Relaxed surfaces of Ti2AlN (P63/mmc)

Miller indices refer to the conventional cell with roughly a = 3.0 Å, c = 13.6 Å. A slab's termination, or an adsorbate's site, needn't be the most stable one. Unless it was free, the lattice is the bulk crystal's, which may come from another functional.

A (0001) slab with H added as an adsorbate (Al6HN6Ti12), relaxed in r2SCAN with the first 15 atoms held:
25
Lattice="0 5.1552 0 -4.4645 2.5776 0 0 0 26.0819" pbc="T T F"
Al -1.488 0.859 6.101
Al -2.976 3.437 6.101
Al 0 3.437 6.101
Ti -2.976 1.718 8.325
Ti 0 1.718 8.325
Ti -1.488 4.296 8.325
N 0 0 9.505
N -1.488 2.578 9.505
N -2.976 5.155 9.505
Ti -1.488 0.859 10.671
Ti -2.976 3.437 10.671
Ti 0 3.437 10.671
Al -2.976 1.718 12.911
Al 0 1.718 12.911
Al -1.488 4.296 12.911
Ti -1.487 0.859 15.151
Ti -2.975 3.436 15.163
Ti -4.464 6.014 15.163
N -0.008 0.005 16.322
N -1.487 2.566 16.322
N -2.966 5.16 16.322
Ti -2.973 1.716 17.448
Ti -0.001 1.716 17.448
Ti -1.487 4.298 17.448
H -1.487 0.859 18.432

A (0001) slab with H added as an adsorbate (Al6HN6Ti12), relaxed in r2SCAN with the first 15 atoms held:
25
Lattice="0 5.1552 0 -4.4645 2.5776 0 0 0 26.0819" pbc="T T F"
Al -1.488 0.859 6.101
Al -2.976 3.437 6.101
Al 0 3.437 6.101
Ti -2.976 1.718 8.325
Ti 0 1.718 8.325
Ti -1.488 4.296 8.325
N 0 0 9.505
N -1.488 2.578 9.505
N -2.976 5.155 9.505
Ti -1.488 0.859 10.671
Ti -2.976 3.437 10.671
Ti 0 3.437 10.671
Al -2.976 1.718 12.911
Al 0 1.718 12.911
Al -1.488 4.296 12.911
Ti -2.992 3.446 15.16
Ti -4.449 6.024 15.16
Ti -1.488 5.996 15.16
N -1.488 2.578 16.25
N 0 0 16.354
N -2.976 5.155 16.354
Ti -2.932 1.744 17.471
Ti -0.045 1.744 17.471
Ti -1.488 4.245 17.471
H -1.488 2.578 18.617
